Relaxed structures: R-3m CdCN2(11-20) on P-3m1 SnS2(0001)

3 cells of CdCN2(11-20) on 8 of SnS2(0001), with [1-100] along [1-100]; the film is strained by +3.7% and +0.5% in the plane and −2.2% along its normal. The learned potential PET-MAD placed the film on the substrate, for up to three pairs of terminations. DFT then relaxed up to 6 Å on each side of the interface, with the rest of the substrate held and the rest of the film rigid, and the same atoms of each slab alone.

The interface (33 C, 33 Cd, 66 N, 64 S and 32 Sn atoms), relaxed in r2SCAN+rVV10:
228
Lattice="0 6.3461 0 -14.6558 0 0 0 0 53.76" pbc="T T F"
S -12.822 1.06 6.628
S -9.158 1.06 6.628
S -5.494 1.06 6.628
S -1.83 1.06 6.628
S -14.654 4.234 6.628
S -10.99 4.234 6.628
S -7.326 4.234 6.628
S -3.662 4.234 6.628
Sn -14.654 0.003 8.092
Sn -10.99 0.003 8.092
Sn -7.326 0.003 8.092
Sn -3.662 0.003 8.092
Sn -12.822 3.176 8.092
Sn -9.158 3.176 8.092
Sn -5.494 3.176 8.092
Sn -1.83 3.176 8.092
S -10.992 2.118 9.556
S -7.328 2.118 9.556
S -3.664 2.118 9.556
S 0 2.118 9.556
S -12.824 5.291 9.556
S -9.16 5.291 9.556
S -5.496 5.291 9.556
S -1.832 5.291 9.556
S -12.824 1.058 12.553
S -9.16 1.058 12.553
S -5.496 1.058 12.553
S -1.832 1.058 12.553
S -10.992 4.231 12.553
S -7.328 4.231 12.553
S -3.664 4.231 12.553
S 0 4.231 12.553
Sn -10.992 0 14.016
Sn -7.328 0 14.016
Sn -3.664 0 14.016
Sn 0 0 14.016
Sn -12.824 3.173 14.016
Sn -9.16 3.173 14.016
Sn -5.496 3.173 14.016
Sn -1.832 3.173 14.016
S -10.992 2.115 15.48
S -7.328 2.115 15.48
S -3.664 2.115 15.48
S 0 2.115 15.48
S -12.824 5.288 15.48
S -9.16 5.288 15.48
S -5.496 5.288 15.48
S -1.832 5.288 15.48
S -12.824 1.058 18.481
S -9.16 1.058 18.481
S -5.496 1.058 18.481
S -1.832 1.058 18.481
S -10.992 4.231 18.481
S -7.328 4.231 18.481
S -3.664 4.231 18.481
S 0 4.231 18.481
Sn -10.992 0 19.945
Sn -7.328 0 19.945
Sn -3.664 0 19.945
Sn 0 0 19.945
Sn -12.824 3.173 19.945
Sn -9.16 3.173 19.945
Sn -5.496 3.173 19.945
Sn -1.832 3.173 19.945
S -10.992 2.115 21.408
S -7.328 2.115 21.408
S -3.664 2.115 21.408
S 0 2.115 21.408
S -12.824 5.288 21.408
S -9.16 5.288 21.408
S -5.496 5.288 21.408
S -1.832 5.288 21.408
S -9.185 1.041 24.405
S -12.847 1.065 24.422
S -5.489 1.087 24.398
S -1.829 1.073 24.375
S -14.633 4.242 24.371
S -7.334 4.227 24.432
S -3.722 4.204 24.4
S -10.986 4.269 24.404
Sn -7.311 0.014 25.846
Sn -1.83 3.191 25.803
Sn -3.677 6.344 25.827
Sn -11.025 0.021 25.892
Sn -0.017 -0.001 25.863
Sn -12.823 3.206 25.858
Sn -9.18 3.153 25.856
Sn -5.52 3.175 25.935
S -7.361 2.077 27.335
S -3.647 2.1 27.346
S -11.019 2.163 27.324
S -0.042 2.16 27.338
S -9.175 5.293 27.333
S -1.859 5.294 27.251
S -12.847 5.298 27.368
S -5.511 5.319 27.362
N -12.832 1.341 30.05
N -10.425 0.853 30.133
C -11.627 1.097 30.094
Cd -4.269 1.14 30.056
N -5.509 2.999 30.058
Cd -14.075 3.202 30.051
C -6.714 3.24 30.092
N -7.917 3.481 30.122
N -0.643 5.074 30.11
Cd -9.169 5.341 30.088
C -1.841 5.345 30.122
N -3.039 5.617 30.123
Cd -14.05 0.043 31.595
Cd -9.168 2.17 31.604
Cd -4.293 4.296 31.596
N -5.498 0.014 31.678
N -7.949 0.12 31.691
C -6.723 0.067 31.684
N -0.617 2.094 31.694
N -3.066 2.246 31.696
C -1.842 2.17 31.695
N -10.391 4.218 31.693
N -12.843 4.324 31.672
C -11.617 4.271 31.682
N -12.843 1.129 33.387
C -11.612 1.105 33.401
N -10.382 1.082 33.41
Cd -4.284 1.116 33.411
Cd -14.056 3.224 33.41
C -6.729 3.233 33.404
N -5.498 3.21 33.394
N -7.959 3.257 33.408
Cd -9.17 5.342 33.416
C -1.842 5.343 33.407
N -0.611 5.312 33.403
N -3.072 5.374 33.405
N -5.499 0.01 35.111
Cd -14.054 0.054 35.106
N -7.952 0.099 35.104
C -6.726 0.054 35.108
N -0.614 2.125 35.111
Cd -9.169 2.17 35.106
N -3.067 2.214 35.104
C -1.84 2.17 35.108
N -10.384 4.24 35.111
N -12.837 4.329 35.104
C -11.611 4.285 35.108
Cd -4.283 4.285 35.106
C -11.611 1.112 36.836
N -10.384 1.067 36.839
Cd -4.283 1.112 36.834
N -12.837 1.156 36.832
Cd -14.054 3.227 36.834
C -6.726 3.227 36.836
N -5.499 3.183 36.839
N -7.952 3.272 36.832
Cd -9.169 5.343 36.834
C -1.84 5.342 36.836
N -0.614 5.298 36.839
N -3.067 5.387 36.832
N -5.499 0.01 38.566
Cd -14.054 0.054 38.562
N -7.952 0.099 38.56
C -6.726 0.054 38.563
N -0.614 2.125 38.566
Cd -9.169 2.17 38.562
N -3.067 2.214 38.56
C -1.84 2.17 38.563
N -10.384 4.24 38.566
N -12.837 4.329 38.56
C -11.611 4.285 38.563
Cd -4.283 4.285 38.562
C -11.611 1.112 40.291
N -10.384 1.067 40.294
Cd -4.283 1.112 40.29
N -12.837 1.156 40.288
Cd -14.054 3.227 40.29
C -6.726 3.227 40.291
N -5.499 3.183 40.294
N -7.952 3.272 40.288
Cd -9.169 5.343 40.29
C -1.84 5.342 40.291
N -0.614 5.298 40.294
N -3.067 5.387 40.288
N -5.499 0.01 42.022
Cd -14.054 0.054 42.017
N -7.952 0.099 42.016
C -6.726 0.054 42.019
N -0.614 2.125 42.022
Cd -9.169 2.17 42.017
N -3.067 2.214 42.016
C -1.84 2.17 42.019
N -10.384 4.24 42.022
N -12.837 4.329 42.016
C -11.611 4.285 42.019
Cd -4.283 4.285 42.017
C -11.607 1.112 43.743
Cd -4.279 1.112 43.682
N -12.837 1.161 43.74
Cd -14.049 3.227 43.682
C -6.721 3.227 43.743
N -7.952 3.277 43.74
Cd -9.164 5.343 43.682
C -1.836 5.343 43.743
N -3.066 5.392 43.74
N -10.377 1.063 43.755
N -5.492 3.179 43.755
N -0.607 5.294 43.755
C -6.715 0.054 45.41
N -7.932 0.192 45.388
N -0.613 2.034 45.405
C -1.829 2.17 45.41
N -3.047 2.307 45.388
N -10.383 4.149 45.405
C -11.6 4.285 45.41
N -12.817 4.423 45.388
N -5.498 6.265 45.405
Cd -14.04 0.056 45.603
Cd -9.155 2.171 45.603
Cd -4.27 4.287 45.603
Cd -4.268 1.114 46.936
Cd -14.038 3.23 46.936
Cd -9.153 5.345 46.936
N -10.392 0.826 47.147
N -12.787 1.403 47.129
N -5.507 2.941 47.147
N -7.902 3.518 47.129
N -0.622 5.056 47.147
N -3.016 5.633 47.129
C -11.59 1.114 47.15
C -6.705 3.229 47.15
C -1.819 5.344 47.15

The strained slab of R-3m CdCN2(11-20) alone (33 C, 33 Cd and 66 N atoms), relaxed in r2SCAN+rVV10:
132
Lattice="0 6.3461 0 -14.6558 0 0 0 0 30.24" pbc="T T F"
C -11.615 1.113 6.55
C -6.73 3.228 6.55
C -1.844 5.344 6.55
N -10.418 0.823 6.574
N -12.812 1.403 6.575
N -5.533 2.938 6.574
N -7.926 3.519 6.575
N -0.648 5.054 6.574
N -3.041 5.634 6.575
Cd -4.288 1.113 6.691
Cd -14.058 3.228 6.691
Cd -9.173 5.343 6.691
Cd -14.059 0.055 8.12
Cd -9.174 2.17 8.12
Cd -4.288 4.286 8.12
N -7.954 0.141 8.268
C -6.731 0.055 8.266
N -0.622 2.084 8.268
C -1.846 2.171 8.266
N -3.069 2.257 8.268
N -10.393 4.2 8.268
C -11.616 4.286 8.266
N -12.839 4.372 8.268
N -5.508 6.315 8.268
N -12.849 1.14 9.938
C -11.618 1.112 9.942
N -10.387 1.084 9.939
C -6.733 3.227 9.942
N -5.502 3.199 9.939
N -7.964 3.255 9.938
C -1.848 5.343 9.942
N -0.616 5.315 9.939
N -3.079 5.37 9.938
Cd -4.29 1.111 9.992
Cd -14.06 3.227 9.992
Cd -9.175 5.342 9.992
N -5.506 0.009 11.668
Cd -14.061 0.054 11.664
N -7.959 0.098 11.662
C -6.733 0.054 11.665
N -0.621 2.125 11.668
Cd -9.176 2.169 11.664
N -3.074 2.214 11.662
C -1.848 2.169 11.665
N -10.392 4.24 11.668
N -12.845 4.329 11.662
C -11.618 4.285 11.665
Cd -4.29 4.285 11.664
C -11.618 1.112 13.393
N -10.392 1.067 13.396
Cd -4.29 1.112 13.392
N -12.845 1.156 13.39
Cd -14.061 3.227 13.392
C -6.733 3.227 13.393
N -5.506 3.183 13.396
N -7.959 3.271 13.39
Cd -9.176 5.342 13.392
C -1.848 5.342 13.393
N -0.621 5.298 13.396
N -3.074 5.387 13.39
N -5.506 0.009 15.124
Cd -14.061 0.054 15.119
N -7.959 0.098 15.118
C -6.733 0.054 15.121
N -0.621 2.125 15.124
Cd -9.176 2.169 15.119
N -3.074 2.214 15.118
C -1.848 2.169 15.121
N -10.392 4.24 15.124
N -12.845 4.329 15.118
C -11.618 4.285 15.121
Cd -4.29 4.285 15.119
C -11.618 1.112 16.849
Cd -4.29 1.112 16.847
N -12.845 1.156 16.845
Cd -14.061 3.227 16.847
C -6.733 3.227 16.849
N -7.959 3.271 16.845
Cd -9.176 5.342 16.847
C -1.848 5.342 16.849
N -3.074 5.387 16.845
N -10.392 1.067 16.852
N -5.506 3.183 16.852
N -0.621 5.298 16.852
N -5.506 0.009 18.58
Cd -14.061 0.054 18.575
N -7.959 0.098 18.573
C -6.733 0.054 18.577
N -0.621 2.125 18.58
Cd -9.176 2.169 18.575
N -3.074 2.214 18.573
C -1.848 2.169 18.577
N -10.392 4.24 18.58
N -12.845 4.329 18.573
C -11.618 4.285 18.577
Cd -4.29 4.285 18.575
Cd -4.286 1.112 20.239
Cd -14.057 3.227 20.239
Cd -9.171 5.343 20.239
C -11.614 1.112 20.3
N -10.384 1.063 20.313
N -12.844 1.161 20.297
C -6.729 3.227 20.3
N -5.499 3.179 20.313
N -7.959 3.277 20.297
C -1.843 5.342 20.3
N -0.614 5.294 20.313
N -3.074 5.392 20.297
N -7.939 0.192 21.946
N -3.054 2.307 21.946
N -12.824 4.422 21.946
C -6.722 0.054 21.967
N -0.62 2.034 21.963
C -1.837 2.169 21.967
N -10.39 4.149 21.963
C -11.607 4.285 21.967
N -5.505 6.264 21.963
Cd -14.048 0.056 22.161
Cd -9.162 2.171 22.161
Cd -4.277 4.287 22.161
Cd -4.275 1.114 23.494
Cd -14.045 3.23 23.494
Cd -9.16 5.345 23.494
N -10.399 0.825 23.704
C -11.597 1.114 23.708
N -12.794 1.402 23.687
N -5.514 2.941 23.704
C -6.712 3.229 23.708
N -7.909 3.518 23.687
N -0.629 5.056 23.704
C -1.827 5.344 23.708
N -3.024 5.633 23.687
